Relaxed crystal structures

MnBe2Sb (P4/nmm), relaxed in r2SCAN+rVV10:
{"group": "P4/nmm", "origin": 2, "cell": {"a": 3.26, "c": 10.912}, "sites": [["Mn", "2c", 0.25, 0.25, 0.1739], ["Be", "2a", 0.75, 0.25, 0], ["Be", "2c", 0.25, 0.25, 0.8759], ["Sb", "2c", 0.25, 0.25, 0.6544]]}

MnBe2Sb (P3m1), relaxed in r2SCAN+rVV10:
{"group": "P3m1", "cell": {"a": 4.273, "c": 8.081}, "sites": [["Be", "3d", 0.5011, 0.4989, 0.5], ["Mn", "1a", 0, 0, 0.6648], ["Mn", "1a", 0, 0, 0.3419], ["Be", "1c", "2/3", "1/3", 0.7296], ["Sb", "1b", "1/3", "2/3", 0.8393], ["Sb", "1c", "2/3", "1/3", 0.21]]}

MnBe2Sb (P3m1), relaxed in r2SCAN+rVV10:
{"group": "P3m1", "cell": {"a": 4.271, "c": 74.849}, "sites": [["Be", "3d", 0.4985, 0.5015, 0], ["Be", "3d", 0.8334, 0.1666, 0.0471], ["Be", "3d", 0.1668, 0.8332, 0.0945], ["Be", "3d", 0.5, 0.5, 0.142], ["Be", "3d", 0.8333, 0.1667, 0.1895], ["Be", "3d", 0.1667, 0.8333, 0.237], ["Be", "3d", 0.5, 0.5, 0.2845], ["Be", "3d", 0.8333, 0.1667, 0.3321], ["Be", "3d", 0.1661, 0.8339, 0.3795], ["Be", "3d", 0.502, 0.498, 0.4263], ["Be", "1c", "2/3", "1/3", 0.0235], ["Be", "1a", 0, 0, 0.0708], ["Be", "1b", "1/3", "2/3", 0.1183], ["Be", "1c", "2/3", "1/3", 0.1658], ["Be", "1a", 0, 0, 0.2133], ["Be", "1b", "1/3", "2/3", 0.2608], ["Be", "1c", "2/3", "1/3", 0.3083], ["Be", "1a", 0, 0, 0.3558], ["Be", "1b", "1/3", "2/3", 0.4031], ["Be", "1c", "2/3", "1/3", 0.4506], ["Mn", "1a", 0, 0, 0.9819], ["Mn", "1a", 0, 0, 0.0174], ["Mn", "1b", "1/3", "2/3", 0.0291], ["Mn", "1b", "1/3", "2/3", 0.065], ["Mn", "1c", "2/3", "1/3", 0.0766], ["Mn", "1c", "2/3", "1/3", 0.1124], ["Mn", "1a", 0, 0, 0.1241], ["Mn", "1a", 0, 0, 0.16], ["Mn", "1b", "1/3", "2/3", 0.1716], ["Mn", "1b", "1/3", "2/3", 0.2075], ["Mn", "1c", "2/3", "1/3", 0.2191], ["Mn", "1c", "2/3", "1/3", 0.255], ["Mn", "1a", 0, 0, 0.2666], ["Mn", "1a", 0, 0, 0.3025], ["Mn", "1b", "1/3", "2/3", 0.3141], ["Mn", "1b", "1/3", "2/3", 0.35], ["Mn", "1c", "2/3", "1/3", 0.3617], ["Mn", "1c", "2/3", "1/3", 0.3973], ["Mn", "1a", 0, 0, 0.4092], ["Mn", "1a", 0, 0, 0.4442], ["Sb", "1b", "1/3", "2/3", 0.4622], ["Sb", "1c", "2/3", "1/3", 0.5005], ["Sb", "1a", 0, 0, 0.521], ["Sb", "1b", "1/3", "2/3", 0.5522], ["Sb", "1c", "2/3", "1/3", 0.5726], ["Sb", "1a", 0, 0, 0.6035], ["Sb", "1b", "1/3", "2/3", 0.624], ["Sb", "1c", "2/3", "1/3", 0.6549], ["Sb", "1a", 0, 0, 0.6754], ["Sb", "1b", "1/3", "2/3", 0.7063], ["Sb", "1c", "2/3", "1/3", 0.7267], ["Sb", "1a", 0, 0, 0.7576], ["Sb", "1b", "1/3", "2/3", 0.7781], ["Sb", "1c", "2/3", "1/3", 0.8089], ["Sb", "1a", 0, 0, 0.8295], ["Sb", "1b", "1/3", "2/3", 0.8603], ["Sb", "1c", "2/3", "1/3", 0.8809], ["Sb", "1a", 0, 0, 0.9121], ["Sb", "1b", "1/3", "2/3", 0.9328], ["Sb", "1c", "2/3", "1/3", 0.9683]]}

MnBe2Sb (P21), relaxed in r2SCAN+rVV10:
{"group": "P2_1", "cell": {"a": 4.322, "b": 4.248, "c": 38.36, "beta": 92.13}, "sites": [["Mn", "2a", 0.0093, 0.0001, 0.0197], ["Mn", "2a", 0.0734, 0.4984, 0.1389], ["Mn", "2a", 0.0901, 0.9992, 0.1771], ["Mn", "2a", 0.1118, 0.8453, 0.2485], ["Mn", "2a", 0.4481, 0, 0.9012], ["Mn", "2a", 0.4665, 0.5004, 0.9406], ["Be", "2a", 0.0414, 0.2501, 0.079], ["Be", "2a", 0.0417, 0.7496, 0.0791], ["Be", "2a", 0.1501, 0.0096, 0.8017], ["Be", "2a", 0.1882, 0.5002, 0.8817], ["Be", "2a", 0.2293, 0.0005, 0.9604], ["Be", "2a", 0.2712, 0.5002, 0.0396], ["Be", "2a", 0.3107, 0.9999, 0.1184], ["Be", "2a", 0.3387, 0.5098, 0.198], ["Be", "2a", 0.3988, 0.4855, 0.793], ["Be", "2a", 0.4174, 0.251, 0.8426], ["Be", "2a", 0.4178, 0.7544, 0.8426], ["Be", "2a", 0.5, 0.2502, 0], ["Sb", "2a", 0.1292, 0.8961, 0.3227], ["Sb", "2a", 0.2002, 0.0029, 0.4208], ["Sb", "2a", 0.2277, 0.0028, 0.496], ["Sb", "2a", 0.3405, 0.9952, 0.5852], ["Sb", "2a", 0.3612, 0.9552, 0.6601], ["Sb", "2a", 0.3893, 0.857, 0.7444]]}
